Relaxed structures from a DFT study of interstitial H near the interface of h-BN on monolayer MoS2

They can include metastable forms and reference structures, such as a clean host or a free molecule. Learned potentials proposed many of the starting structures, and made any amorphous part.

A periodic cell (B126HMo26N126S52, charge -1), relaxed in r2SCAN+rVV10:
331
Lattice="11.4384 0 0 0 19.8119 0 0 0 16.3476" pbc="T T T"
S 1.568 0.048 1.526
S 9.926 0.813 1.522
S 6.841 1.577 1.526
S 3.764 2.335 1.529
S 0.686 3.096 1.53
S 9.044 3.861 1.535
S 5.965 4.618 1.534
S 2.883 5.374 1.53
S 11.239 6.138 1.537
S 8.166 6.899 1.54
S 5.088 7.657 1.528
S 2 8.42 1.525
S 10.36 9.184 1.534
S 7.29 9.945 1.531
S 4.207 10.709 1.522
S 1.12 11.475 1.526
S 9.482 12.233 1.531
S 6.408 12.997 1.529
S 3.322 13.766 1.528
S 0.244 14.521 1.531
S 8.601 15.28 1.529
S 5.522 16.045 1.533
S 2.445 16.802 1.53
S 10.805 17.568 1.524
S 7.72 18.332 1.523
S 4.643 19.097 1.529
Mo 8.165 0.301 3.07
Mo 5.085 1.065 3.076
Mo 2.007 1.825 3.077
Mo 10.365 2.586 3.078
Mo 7.284 3.348 3.082
Mo 4.205 4.109 3.081
Mo 1.126 4.87 3.083
Mo 9.485 5.632 3.091
Mo 6.404 6.394 3.086
Mo 3.325 7.155 3.076
Mo 0.246 7.917 3.083
Mo 8.605 8.679 3.087
Mo 5.526 9.44 3.075
Mo 2.446 10.202 3.07
Mo 10.804 10.965 3.079
Mo 7.725 11.726 3.079
Mo 4.646 12.488 3.072
Mo 1.564 13.251 3.078
Mo 9.922 14.013 3.078
Mo 6.845 14.775 3.079
Mo 3.766 15.538 3.083
Mo 0.683 16.301 3.079
Mo 9.043 17.063 3.072
Mo 5.965 17.827 3.077
Mo 2.885 18.589 3.076
Mo 11.244 19.351 3.071
S 1.562 0.046 4.624
S 9.922 0.804 4.621
S 6.845 1.565 4.625
S 3.764 2.33 4.628
S 0.686 3.089 4.63
S 9.044 3.848 4.635
S 5.961 4.614 4.634
S 2.886 5.379 4.63
S 11.248 6.14 4.637
S 8.161 6.903 4.64
S 5.08 7.667 4.629
S 2.009 8.428 4.625
S 10.367 9.19 4.633
S 7.28 9.951 4.63
S 4.203 10.71 4.62
S 1.127 11.47 4.624
S 9.483 12.235 4.628
S 6.403 12.994 4.626
S 3.325 13.754 4.626
S 0.241 14.52 4.627
S 8.604 15.286 4.625
S 5.528 16.047 4.63
S 2.442 16.811 4.628
S 10.799 17.574 4.622
S 7.727 18.336 4.621
S 4.645 19.098 4.626
N 8.312 0.135 7.917
N 5.86 0.606 7.949
B 11.036 1.079 7.934
N 0.959 1.55 7.946
B 8.585 1.552 7.938
B 6.134 2.023 7.946
B 3.682 2.494 7.936
B 1.231 2.967 7.949
N 2.593 3.437 7.941
B 2.865 4.853 7.944
B 2.047 7.21 7.949
N 3.41 7.682 7.932
B 3.683 9.097 7.917
B 1.23 9.568 7.936
N 5.045 9.568 7.933
N 2.593 10.041 7.916
N 0.141 10.512 7.949
B 5.317 10.984 7.933
B 2.866 11.456 7.934
N 6.678 11.456 7.945
B 0.414 11.927 7.942
B 9.401 12.398 7.933
B 6.95 12.871 7.945
N 10.764 12.871 7.948
N 8.312 13.343 7.938
B 8.584 14.758 7.939
B 10.219 16.645 7.948
B 7.766 17.117 7.945
N 9.129 17.587 7.929
B 9.401 19.004 7.916
B 6.95 19.476 7.935
N 10.764 19.474 7.932
B 4.499 0.135 7.967
B 2.048 0.606 7.957
N 3.409 1.077 7.957
N 9.947 2.023 7.954
N 7.496 2.495 7.968
N 5.045 2.966 7.951
B 10.218 3.439 7.993
N 0.141 3.91 7.992
B 7.769 3.91 8.009
B 5.318 4.381 7.968
N 9.13 4.381 8.045
N 6.679 4.852 8.022
B 0.413 5.325 8
N 4.228 5.324 7.957
N 1.775 5.796 7.969
B 6.952 6.267 8.03
B 4.5 6.738 7.954
N 5.862 7.21 7.996
B 11.035 7.682 8.014
N 0.957 8.154 7.969
B 8.584 8.153 8.034
B 6.134 8.624 7.971
N 9.945 8.625 8.027
N 7.495 9.096 8.002
B 10.218 10.039 7.97
B 7.767 10.511 7.959
N 9.129 10.983 7.958
N 4.227 11.929 7.95
N 1.776 12.4 7.964
B 4.499 13.343 7.986
B 2.049 13.815 8.001
N 5.86 13.816 7.988
N 3.41 14.287 8.04
B 11.036 14.286 7.961
N 0.96 14.758 8.018
B 6.132 15.23 7.993
N 9.947 15.229 7.953
B 3.682 15.702 8.05
N 7.494 15.702 7.966
B 1.232 16.173 8.021
N 5.043 16.173 8.046
N 0.142 17.115 7.992
B 5.315 17.589 8.008
B 2.865 18.06 8.026
N 6.676 18.06 7.966
B 0.414 18.531 7.967
N 4.226 18.531 8.022
N 1.776 19.002 7.998
B 9.402 5.796 8.059
N 10.763 6.268 8.051
N 8.312 6.739 8.074
N 2.593 16.644 8.068
N 4.502 0.138 11.246
B 8.314 0.14 11.212
N 2.05 0.61 11.242
B 5.864 0.611 11.232
B 3.412 1.083 11.242
N 11.038 1.081 11.223
B 0.96 1.554 11.235
N 8.586 1.553 11.221
N 6.135 2.024 11.238
B 9.948 2.026 11.227
N 3.684 2.496 11.247
B 7.497 2.497 11.235
N 1.233 2.967 11.246
B 5.046 2.969 11.244
B 2.595 3.44 11.245
B 0.143 3.911 11.25
N 2.867 4.854 11.245
B 4.229 5.326 11.241
B 1.778 5.797 11.242
N 4.501 6.741 11.233
N 2.05 7.213 11.229
B 5.863 7.212 11.242
B 3.412 7.683 11.218
B 0.961 8.154 11.232
N 6.136 8.628 11.237
N 3.684 9.099 11.206
B 7.497 9.098 11.248
N 1.233 9.571 11.22
B 5.046 9.569 11.215
B 2.595 10.04 11.206
N 10.221 10.043 11.25
B 0.144 10.512 11.23
N 7.77 10.515 11.247
N 5.319 10.986 11.219
B 9.131 10.985 11.246
N 2.868 11.458 11.212
B 6.681 11.456 11.232
N 0.417 11.93 11.231
B 4.231 11.926 11.211
B 1.778 12.396 11.221
N 9.404 12.402 11.246
N 6.954 12.874 11.243
B 10.764 12.87 11.231
N 4.503 13.344 11.226
B 8.315 13.345 11.242
N 2.051 13.819 11.242
B 5.867 13.816 11.236
B 3.418 14.284 11.216
N 11.037 14.289 11.229
B 0.955 14.758 11.214
N 8.587 14.761 11.244
B 9.946 15.233 11.229
B 7.499 15.705 11.24
N 10.221 16.648 11.231
B 2.597 16.655 11.226
B 0.14 17.124 11.232
N 7.77 17.119 11.232
B 9.131 17.594 11.219
N 2.868 18.064 11.243
B 6.682 18.065 11.232
N 0.417 18.534 11.232
B 4.232 18.538 11.243
B 1.777 19.01 11.234
N 9.404 19.006 11.211
N 6.953 19.478 11.223
B 10.764 19.481 11.216
N 10.22 3.439 11.25
N 7.769 3.911 11.257
N 5.318 4.383 11.252
B 9.131 4.383 11.259
B 6.68 4.854 11.257
N 0.416 5.326 11.258
N 9.403 5.798 11.276
N 6.952 6.269 11.265
B 10.765 6.269 11.263
B 8.314 6.74 11.269
N 11.038 7.684 11.258
N 8.587 8.156 11.268
B 9.948 8.626 11.257
N 6.136 15.232 11.256
N 3.683 15.703 11.265
N 1.235 16.175 11.253
B 5.052 16.178 11.253
N 5.319 17.591 11.254
H 2.327 15.253 13.247
N 2.329 15.24 14.288
N 9.683 0.614 14.443
N 2.332 8.635 14.448
N 3.966 10.516 14.448
N 0.694 0.148 14.518
B 8.322 0.145 14.456
B 5.874 0.621 14.53
N 7.234 1.086 14.476
B 0.968 1.566 14.547
B 9.956 2.032 14.496
B 7.507 2.503 14.517
N 11.317 2.503 14.525
N 8.868 2.973 14.51
B 1.788 5.806 14.546
N 5.6 5.804 14.547
N 3.149 6.277 14.516
N 0.699 6.749 14.531
B 5.872 7.217 14.528
B 3.422 7.689 14.478
N 7.233 7.69 14.549
B 0.971 8.161 14.504
N 4.783 8.161 14.468
N 11.32 9.106 14.52
B 5.057 9.57 14.477
B 2.605 10.043 14.455
N 6.416 10.046 14.512
B 0.151 10.515 14.529
N 1.514 10.993 14.475
B 4.246 11.917 14.508
B 1.784 12.394 14.516
N 5.598 12.402 14.543
N 3.15 12.872 14.509
B 3.467 14.248 14.527
B 0.904 14.744 14.536
N 8.861 16.181 14.538
N 6.411 16.652 14.546
B 0.142 17.133 14.535
B 9.134 17.598 14.489
B 6.689 18.072 14.516
N 10.5 18.067 14.473
N 8.049 18.538 14.454
N 5.601 19.014 14.534
B 10.771 19.489 14.479
B 3.422 1.097 14.585
N 4.784 1.56 14.565
N 2.33 2.033 14.58
B 5.056 2.978 14.574
N 6.418 3.445 14.551
B 2.604 3.45 14.585
B 0.152 3.92 14.562
N 3.966 3.919 14.581
N 1.514 4.391 14.569
B 9.14 4.389 14.561
B 6.69 4.861 14.568
N 10.502 4.861 14.565
B 4.239 5.334 14.555
N 8.051 5.332 14.572
B 10.775 6.276 14.57
B 8.324 6.746 14.58
N 9.686 7.219 14.574
B 9.958 8.631 14.566
B 7.506 9.101 14.552
N 8.867 9.575 14.569
B 9.137 10.985 14.588
B 6.69 11.454 14.555
N 10.5 11.46 14.576
N 8.048 11.932 14.591
B 10.759 12.868 14.598
N 0.692 13.347 14.561
B 8.318 13.343 14.61
B 5.881 13.809 14.592
N 9.681 13.821 14.608
N 7.232 14.292 14.598
N 4.783 14.761 14.584
B 9.937 15.235 14.584
B 7.501 15.707 14.569
N 11.31 15.709 14.561
B 5.06 16.184 14.586
B 2.613 16.72 14.552
N 3.965 17.131 14.591
N 1.51 17.605 14.557
B 4.243 18.559 14.588
B 1.784 19.033 14.569
N 3.147 19.488 14.583

A periodic cell (B126HMo26N126S52, charge -1), relaxed in r2SCAN+rVV10:
331
Lattice="11.4384 0 0 0 19.8119 0 0 0 16.3476" pbc="T T T"
S 1.699 0.024 1.541
S 10.059 0.789 1.532
S 6.973 1.555 1.531
S 3.893 2.314 1.534
S 0.817 3.074 1.533
S 9.175 3.84 1.536
S 6.095 4.6 1.535
S 3.014 5.356 1.529
S 11.37 6.12 1.533
S 8.295 6.883 1.539
S 5.219 7.643 1.53
S 2.134 8.406 1.523
S 10.49 9.171 1.532
S 7.418 9.932 1.533
S 4.34 10.697 1.528
S 1.254 11.463 1.531
S 9.614 12.222 1.536
S 6.537 12.981 1.537
S 3.456 13.748 1.544
S 0.377 14.508 1.547
S 8.734 15.263 1.54
S 5.651 16.026 1.544
S 10.94 17.548 1.544
S 7.853 18.311 1.533
S 4.77 19.075 1.54
S 2.575 16.789 1.553
Mo 8.296 0.282 3.078
Mo 5.216 1.046 3.083
Mo 2.137 1.807 3.085
Mo 10.496 2.568 3.082
Mo 7.415 3.33 3.084
Mo 4.335 4.092 3.082
Mo 1.257 4.853 3.081
Mo 9.616 5.615 3.088
Mo 6.535 6.377 3.086
Mo 3.456 7.138 3.075
Mo 0.377 7.9 3.078
Mo 8.736 8.663 3.086
Mo 5.656 9.424 3.079
Mo 2.577 10.185 3.073
Mo 10.935 10.948 3.081
Mo 7.856 11.71 3.085
Mo 4.777 12.471 3.084
Mo 1.697 13.233 3.091
Mo 10.054 13.995 3.091
Mo 6.976 14.757 3.09
Mo 3.897 15.52 3.099
Mo 0.816 16.283 3.101
Mo 9.175 17.044 3.087
Mo 6.096 17.808 3.087
Mo 3.017 18.571 3.096
Mo 11.376 19.332 3.087
S 1.694 0.033 4.639
S 10.051 0.791 4.63
S 6.976 1.55 4.63
S 3.896 2.315 4.632
S 0.816 3.076 4.632
S 9.175 3.833 4.635
S 6.092 4.597 4.634
S 3.014 5.363 4.628
S 11.379 6.124 4.632
S 8.294 6.885 4.638
S 5.209 7.648 4.629
S 2.137 8.409 4.623
S 10.498 9.17 4.631
S 7.412 9.932 4.632
S 4.333 10.689 4.627
S 1.257 11.448 4.63
S 9.614 12.214 4.634
S 6.536 12.976 4.635
S 3.458 13.733 4.641
S 0.373 14.498 4.645
S 8.734 15.266 4.638
S 5.662 16.029 4.641
S 10.929 17.557 4.641
S 7.856 18.319 4.631
S 4.781 19.082 4.638
S 2.577 16.793 4.651
N 8.27 0.144 7.917
N 5.818 0.615 7.941
B 10.993 1.089 7.942
B 8.543 1.561 7.938
B 6.092 2.033 7.946
B 3.641 2.504 7.936
B 1.189 2.977 7.94
N 2.551 3.446 7.937
B 2.824 4.862 7.939
B 2.006 7.22 7.934
N 3.369 7.691 7.934
N 0.916 8.163 7.946
B 3.641 9.105 7.92
B 1.189 9.577 7.923
N 5.003 9.577 7.945
N 2.551 10.051 7.914
N 0.099 10.522 7.941
B 5.275 10.992 7.937
B 2.824 11.464 7.939
N 6.636 11.465 7.946
B 9.359 12.407 7.938
B 6.907 12.879 7.939
N 8.27 13.352 7.94
B 8.541 14.766 7.946
B 7.723 17.125 7.939
N 9.087 17.596 7.947
B 9.359 19.013 7.928
B 6.907 19.485 7.924
B 4.457 0.144 7.963
B 2.006 0.617 7.966
N 3.367 1.086 7.959
N 0.917 1.559 7.951
N 9.905 2.032 7.955
N 7.454 2.504 7.972
N 5.003 2.975 7.959
B 10.176 3.449 7.984
N 0.1 3.919 7.976
B 7.727 3.92 8.014
B 5.277 4.391 7.981
N 9.088 4.39 8.041
N 6.638 4.861 8.038
B 0.372 5.335 7.978
N 4.187 5.333 7.968
N 1.734 5.805 7.952
B 9.36 5.806 8.049
B 6.91 6.276 8.043
N 10.721 6.277 8.027
B 4.459 6.748 7.965
N 5.82 7.219 8.016
B 10.993 7.691 7.99
B 8.542 8.162 8.03
B 6.092 8.633 7.984
N 9.904 8.635 8.01
N 7.453 9.106 8.009
B 10.176 10.048 7.959
B 7.725 10.519 7.958
N 9.087 10.993 7.955
B 0.372 11.936 7.952
N 4.185 11.938 7.956
N 1.734 12.41 7.982
N 10.722 12.881 7.971
B 4.457 13.351 7.989
B 2.007 13.822 8.033
N 5.818 13.825 7.98
B 10.993 14.294 8
B 6.09 15.238 7.981
N 9.905 15.238 7.99
N 7.451 15.71 7.959
N 5 16.182 8.041
B 10.175 16.653 7.985
B 5.273 17.597 7.997
N 6.633 18.068 7.951
B 0.372 18.542 8.004
N 4.183 18.54 8.024
N 1.733 19.011 8.031
N 10.722 19.483 7.958
N 8.271 6.748 8.075
N 3.368 14.296 8.062
N 0.917 14.767 8.079
B 3.641 15.71 8.07
B 1.188 16.182 8.072
N 2.549 16.654 8.121
N 0.1 17.125 8.055
B 2.823 18.07 8.052
N 4.469 0.147 11.231
B 8.277 0.153 11.2
N 2.015 0.614 11.247
B 5.831 0.623 11.218
B 3.38 1.092 11.24
N 11.001 1.09 11.217
B 0.924 1.564 11.235
N 8.551 1.562 11.214
N 6.1 2.033 11.229
B 9.91 2.037 11.223
N 3.648 2.501 11.243
B 7.461 2.507 11.231
N 1.197 2.973 11.243
B 5.011 2.977 11.241
B 2.559 3.447 11.243
N 10.184 3.447 11.246
B 0.107 3.919 11.246
N 2.831 4.859 11.242
N 0.38 5.331 11.25
B 4.192 5.332 11.243
B 1.741 5.803 11.236
N 4.465 6.746 11.237
N 2.014 7.217 11.22
B 5.826 7.218 11.249
B 3.376 7.688 11.218
N 11.001 7.689 11.244
B 0.924 8.158 11.22
N 6.099 8.634 11.243
B 9.911 8.63 11.248
N 3.649 9.104 11.206
N 1.197 9.575 11.206
B 5.01 9.574 11.22
B 2.559 10.041 11.201
N 10.184 10.047 11.235
B 0.107 10.511 11.217
N 7.733 10.52 11.244
N 5.283 10.993 11.223
B 9.094 10.986 11.237
N 2.833 11.461 11.207
B 6.645 11.461 11.235
N 0.381 11.932 11.219
B 4.195 11.931 11.222
B 1.743 12.389 11.218
N 9.367 12.405 11.233
N 6.919 12.881 11.239
B 10.726 12.862 11.228
B 8.279 13.347 11.236
N 4.467 13.353 11.246
B 5.833 13.822 11.24
N 8.557 14.768 11.237
N 6.107 15.239 11.237
B 9.908 15.236 11.246
B 7.466 15.713 11.224
B 5.03 16.186 11.24
N 10.184 16.657 11.24
N 7.736 17.128 11.207
N 5.288 17.599 11.232
B 9.086 17.609 11.204
B 6.65 18.076 11.21
N 0.379 18.544 11.247
B 4.21 18.551 11.236
N 9.368 19.016 11.197
N 6.919 19.487 11.203
B 10.721 19.5 11.21
N 7.733 3.919 11.257
N 5.282 4.389 11.253
B 9.094 4.391 11.258
B 6.643 4.862 11.26
N 9.367 5.804 11.272
N 6.915 6.276 11.27
B 10.728 6.274 11.255
B 8.277 6.747 11.269
N 8.55 8.162 11.265
B 7.46 9.103 11.25
N 2.016 13.818 11.258
B 3.386 14.288 11.261
N 11.003 14.29 11.256
B 0.916 14.702 11.308
N 3.657 15.712 11.274
B 2.623 16.676 11.319
B 0.062 17.169 11.298
N 2.838 18.071 11.27
B 1.746 19.023 11.257
N 1.199 16.182 11.573
H 1.189 16.184 12.615
N 2.289 8.635 14.435
B 2.561 10.047 14.448
N 3.922 10.521 14.45
N 8.007 18.54 14.441
N 0.653 0.144 14.536
B 8.279 0.145 14.453
B 5.83 0.617 14.504
N 9.641 0.616 14.456
N 7.191 1.086 14.459
N 4.74 1.558 14.541
B 9.913 2.032 14.507
B 7.463 2.503 14.51
N 11.275 2.502 14.539
N 8.824 2.973 14.511
N 6.374 3.445 14.541
B 1.745 5.806 14.537
N 3.106 6.278 14.511
N 0.656 6.749 14.513
B 5.829 7.221 14.54
B 3.378 7.692 14.477
B 0.928 8.162 14.483
N 4.739 8.164 14.479
B 9.916 8.634 14.547
N 11.277 9.106 14.491
B 5.011 9.577 14.488
N 6.372 10.05 14.524
B 0.11 10.519 14.504
N 1.472 10.992 14.462
N 10.46 11.463 14.544
B 4.195 11.933 14.507
B 1.744 12.402 14.526
N 5.555 12.407 14.536
N 3.104 12.879 14.519
B 7.462 15.709 14.545
N 8.825 16.183 14.519
N 6.374 16.654 14.52
B 9.093 17.599 14.496
B 6.646 18.069 14.492
N 10.457 18.071 14.51
N 5.557 19.012 14.498
B 10.729 19.489 14.508
B 3.379 1.09 14.574
B 0.926 1.562 14.561
N 2.288 2.03 14.579
B 5.013 2.975 14.561
B 2.561 3.448 14.584
B 0.11 3.919 14.566
N 3.923 3.918 14.572
N 1.472 4.39 14.567
B 9.097 4.389 14.562
B 6.646 4.861 14.568
N 10.459 4.861 14.562
B 4.195 5.335 14.554
N 8.008 5.332 14.573
N 5.557 5.805 14.552
B 10.733 6.277 14.557
B 8.28 6.748 14.58
N 9.643 7.22 14.561
N 7.19 7.692 14.558
B 7.463 9.106 14.558
N 8.825 9.578 14.558
B 9.097 10.99 14.57
B 6.645 11.462 14.555
N 8.007 11.936 14.578
B 10.729 12.875 14.578
N 0.654 13.349 14.57
B 8.278 13.349 14.587
B 5.829 13.82 14.57
N 9.642 13.823 14.581
B 3.381 14.289 14.579
N 7.19 14.295 14.568
B 0.924 14.758 14.62
N 4.739 14.766 14.572
N 2.286 15.239 14.595
B 9.908 15.237 14.571
N 11.277 15.712 14.573
B 5.015 16.181 14.578
B 2.567 16.656 14.633
B 0.102 17.132 14.594
N 3.924 17.126 14.593
N 1.47 17.596 14.582
B 4.198 18.544 14.568
B 1.744 19.019 14.578
N 3.106 19.483 14.569

A periodic cell (B126HMo26N126S52, charge -1), relaxed in r2SCAN+rVV10:
331
Lattice="11.4384 0 0 0 19.8119 0 0 0 16.3476" pbc="T T T"
S 9.968 0.704 1.533
S 6.881 1.47 1.534
S 3.804 2.229 1.54
S 0.729 2.99 1.537
S 9.085 3.757 1.537
S 6.004 4.516 1.537
S 2.924 5.272 1.533
S 11.281 6.036 1.536
S 8.205 6.799 1.54
S 5.128 7.558 1.53
S 2.042 8.32 1.525
S 10.4 9.085 1.533
S 7.329 9.846 1.532
S 4.249 10.611 1.524
S 1.163 11.377 1.526
S 9.524 12.136 1.532
S 6.448 12.898 1.532
S 3.366 13.665 1.538
S 0.286 14.424 1.539
S 8.643 15.18 1.536
S 5.561 15.944 1.544
S 10.848 17.465 1.541
S 7.761 18.227 1.535
S 4.679 18.991 1.547
S 1.61 19.751 1.546
S 2.486 16.707 1.552
Mo 8.205 0.198 3.08
Mo 5.126 0.961 3.089
Mo 2.047 1.723 3.09
Mo 10.406 2.484 3.084
Mo 7.325 3.247 3.085
Mo 4.245 4.008 3.086
Mo 1.167 4.769 3.085
Mo 9.525 5.531 3.09
Mo 6.445 6.293 3.087
Mo 3.366 7.055 3.077
Mo 0.287 7.817 3.081
Mo 8.646 8.579 3.087
Mo 5.566 9.34 3.077
Mo 2.486 10.102 3.071
Mo 10.845 10.865 3.079
Mo 7.766 11.626 3.081
Mo 4.687 12.387 3.079
Mo 1.606 13.149 3.083
Mo 9.964 13.911 3.085
Mo 6.886 14.672 3.087
Mo 3.807 15.434 3.097
Mo 0.725 16.197 3.095
Mo 9.084 16.959 3.085
Mo 6.006 17.722 3.091
Mo 2.926 18.485 3.101
Mo 11.284 19.247 3.088
S 9.961 0.706 4.631
S 6.888 1.467 4.633
S 3.806 2.232 4.638
S 0.725 2.992 4.635
S 9.085 3.749 4.636
S 6.003 4.514 4.636
S 2.925 5.28 4.632
S 11.288 6.041 4.636
S 8.203 6.802 4.639
S 5.12 7.566 4.63
S 2.048 8.328 4.625
S 10.408 9.089 4.632
S 7.321 9.85 4.631
S 4.242 10.607 4.623
S 1.168 11.367 4.626
S 9.525 12.132 4.63
S 6.445 12.891 4.631
S 3.366 13.647 4.636
S 0.283 14.413 4.638
S 8.645 15.18 4.634
S 5.57 15.941 4.642
S 2.484 16.703 4.65
S 10.838 17.469 4.639
S 7.768 18.233 4.633
S 4.69 18.996 4.644
S 1.601 19.759 4.643
N 8.303 0.174 7.918
B 11.027 1.119 7.942
B 8.576 1.592 7.928
B 6.126 2.063 7.945
N 9.938 2.062 7.945
B 3.675 2.535 7.945
B 1.222 3.007 7.946
N 2.585 3.477 7.942
B 2.858 4.894 7.939
B 2.04 7.252 7.944
N 3.403 7.722 7.936
B 3.675 9.137 7.92
B 1.223 9.609 7.932
N 5.037 9.608 7.943
N 2.585 10.081 7.911
N 0.133 10.553 7.947
B 5.309 11.023 7.932
B 2.858 11.496 7.924
N 6.67 11.495 7.948
B 0.406 11.967 7.938
N 4.22 11.969 7.939
B 9.394 12.438 7.934
B 6.942 12.91 7.937
N 10.756 12.912 7.947
N 8.304 13.383 7.934
B 8.576 14.797 7.935
B 7.758 17.155 7.947
N 9.121 17.627 7.943
B 9.393 19.042 7.926
B 6.941 19.515 7.94
B 4.491 0.176 7.996
B 2.039 0.648 7.991
N 5.851 0.646 7.963
N 3.401 1.117 7.991
N 0.951 1.589 7.964
N 7.488 2.534 7.957
N 5.037 3.005 7.955
B 10.21 3.479 7.976
N 0.134 3.95 7.977
B 7.761 3.951 7.997
B 5.31 4.422 7.967
N 9.122 4.421 8.029
N 6.671 4.892 8.02
B 0.405 5.366 7.984
N 4.22 5.364 7.96
N 1.767 5.836 7.96
B 9.394 5.837 8.049
B 6.944 6.308 8.035
N 10.755 6.308 8.039
B 4.493 6.78 7.96
N 5.854 7.25 8.01
B 11.027 7.723 8.009
N 0.95 8.194 7.965
B 8.577 8.194 8.043
B 6.127 8.665 7.986
N 9.938 8.666 8.032
N 7.487 9.136 8.02
B 10.21 10.079 7.975
B 7.76 10.55 7.969
N 9.121 11.023 7.966
N 1.769 12.441 7.953
B 4.492 13.382 7.974
B 2.041 13.854 8
N 5.852 13.856 7.975
N 3.402 14.328 8.037
B 11.028 14.325 7.966
N 0.952 14.799 8.029
B 6.125 15.269 7.987
N 9.939 15.27 7.961
N 7.486 15.742 7.962
B 10.21 16.683 7.966
N 0.134 17.155 8.032
B 5.308 17.627 8.028
N 6.668 18.099 7.978
B 0.404 18.57 8.007
N 10.756 19.513 7.957
N 8.305 6.779 8.077
B 3.675 15.74 8.068
B 1.222 16.211 8.055
N 5.035 16.213 8.059
N 2.585 16.685 8.121
B 2.856 18.099 8.072
N 4.217 18.571 8.073
N 1.767 19.042 8.06
B 8.307 0.174 11.195
B 5.867 0.649 11.215
N 11.026 1.113 11.212
B 0.94 1.597 11.225
N 8.576 1.584 11.205
N 6.127 2.056 11.221
B 9.934 2.062 11.215
N 3.673 2.523 11.246
B 7.489 2.532 11.222
N 1.221 3 11.235
B 5.037 3.001 11.238
B 2.582 3.474 11.242
N 10.209 3.471 11.24
B 0.13 3.947 11.242
N 7.758 3.942 11.248
N 5.306 4.411 11.25
N 2.855 4.882 11.244
B 4.217 5.357 11.244
B 1.765 5.828 11.241
N 4.489 6.769 11.239
N 2.038 7.241 11.229
B 5.85 7.242 11.249
B 3.399 7.712 11.222
B 0.948 8.184 11.231
N 6.123 8.656 11.243
N 3.672 9.127 11.208
N 1.221 9.599 11.215
B 5.034 9.597 11.22
B 2.582 10.067 11.205
N 10.208 10.072 11.245
B 0.131 10.539 11.226
N 7.757 10.543 11.247
N 5.307 11.013 11.218
B 9.118 11.012 11.244
N 2.856 11.484 11.206
B 6.668 11.484 11.232
N 0.404 11.957 11.224
B 4.218 11.951 11.214
B 1.765 12.42 11.219
N 9.391 12.43 11.241
N 6.941 12.903 11.238
B 10.752 12.895 11.233
N 4.491 13.37 11.23
B 8.303 13.371 11.238
N 2.039 13.841 11.236
B 5.853 13.84 11.238
B 3.401 14.298 11.238
N 11.025 14.315 11.237
B 0.945 14.771 11.24
N 8.576 14.79 11.237
N 6.125 15.263 11.249
B 9.937 15.257 11.234
B 7.491 15.732 11.232
N 10.215 16.677 11.233
N 7.764 17.149 11.214
B 9.124 17.622 11.21
B 6.687 18.096 11.214
N 0.404 18.567 11.245
N 9.394 19.037 11.195
N 6.945 19.509 11.203
B 10.744 19.518 11.207
N 4.496 0.169 11.251
N 2.037 0.642 11.254
B 3.404 1.121 11.253
B 9.119 4.417 11.253
B 6.668 4.886 11.255
N 0.404 5.356 11.253
N 9.391 5.828 11.273
N 6.94 6.298 11.268
B 10.752 6.301 11.26
B 8.301 6.771 11.271
N 11.025 7.714 11.255
N 8.574 8.185 11.271
B 9.935 8.656 11.257
B 7.484 9.127 11.253
N 3.674 15.727 11.273
N 1.223 16.199 11.27
B 5.044 16.198 11.261
B 2.574 16.611 11.318
B 0.127 17.145 11.251
N 5.314 17.621 11.255
B 4.281 18.585 11.306
B 1.72 19.078 11.303
N 2.858 18.093 11.573
H 2.857 18.099 12.616
N 9.666 0.638 14.445
N 2.314 8.658 14.449
B 2.586 10.072 14.446
N 3.947 10.544 14.437
N 0.676 0.167 14.545
B 8.304 0.167 14.454
B 5.856 0.64 14.524
N 7.215 1.109 14.461
B 9.937 2.054 14.494
B 7.488 2.526 14.503
N 11.299 2.525 14.527
N 8.849 2.996 14.495
N 6.399 3.467 14.537
N 3.131 6.3 14.529
N 0.681 6.771 14.533
B 5.853 7.244 14.543
B 3.403 7.715 14.49
B 0.953 8.186 14.501
N 4.764 8.187 14.483
N 11.302 9.129 14.506
B 5.037 9.601 14.48
N 6.398 10.073 14.513
B 0.136 10.543 14.505
N 1.497 11.015 14.455
B 6.67 11.486 14.54
N 10.485 11.486 14.54
B 4.22 11.956 14.487
B 1.768 12.427 14.503
N 5.58 12.43 14.518
N 3.13 12.901 14.498
N 0.679 13.373 14.539
N 8.85 16.205 14.527
N 6.399 16.676 14.54
B 9.12 17.619 14.494
B 6.674 18.09 14.518
N 10.483 18.092 14.49
N 8.033 18.563 14.453
N 5.584 19.035 14.536
B 10.751 19.508 14.5
B 3.404 1.116 14.587
B 0.949 1.585 14.563
N 4.765 1.58 14.552
N 2.312 2.053 14.583
B 5.038 2.999 14.566
B 2.586 3.472 14.591
B 0.134 3.942 14.564
N 3.948 3.94 14.581
N 1.496 4.412 14.575
B 9.121 4.412 14.552
B 6.671 4.885 14.566
N 10.483 4.883 14.559
B 4.22 5.358 14.565
N 8.032 5.354 14.567
B 1.769 5.83 14.554
N 5.581 5.828 14.556
B 10.757 6.3 14.568
B 8.305 6.771 14.582
N 9.668 7.242 14.571
N 7.215 7.715 14.559
B 9.941 8.657 14.558
B 7.488 9.129 14.555
N 8.85 9.601 14.56
B 9.123 11.014 14.566
N 8.032 11.959 14.568
B 10.756 12.9 14.561
B 8.305 13.372 14.582
B 5.854 13.842 14.562
N 9.667 13.846 14.576
B 3.403 14.312 14.569
N 7.215 14.318 14.569
B 0.949 14.785 14.582
N 4.764 14.789 14.566
N 2.312 15.259 14.596
B 9.937 15.259 14.566
B 7.489 15.731 14.555
N 11.3 15.733 14.564
B 5.041 16.2 14.584
B 2.584 16.668 14.633
B 0.128 17.146 14.559
N 3.946 17.149 14.593
N 1.497 17.621 14.579
B 4.228 18.566 14.611
B 1.761 19.041 14.609
N 3.13 19.504 14.584
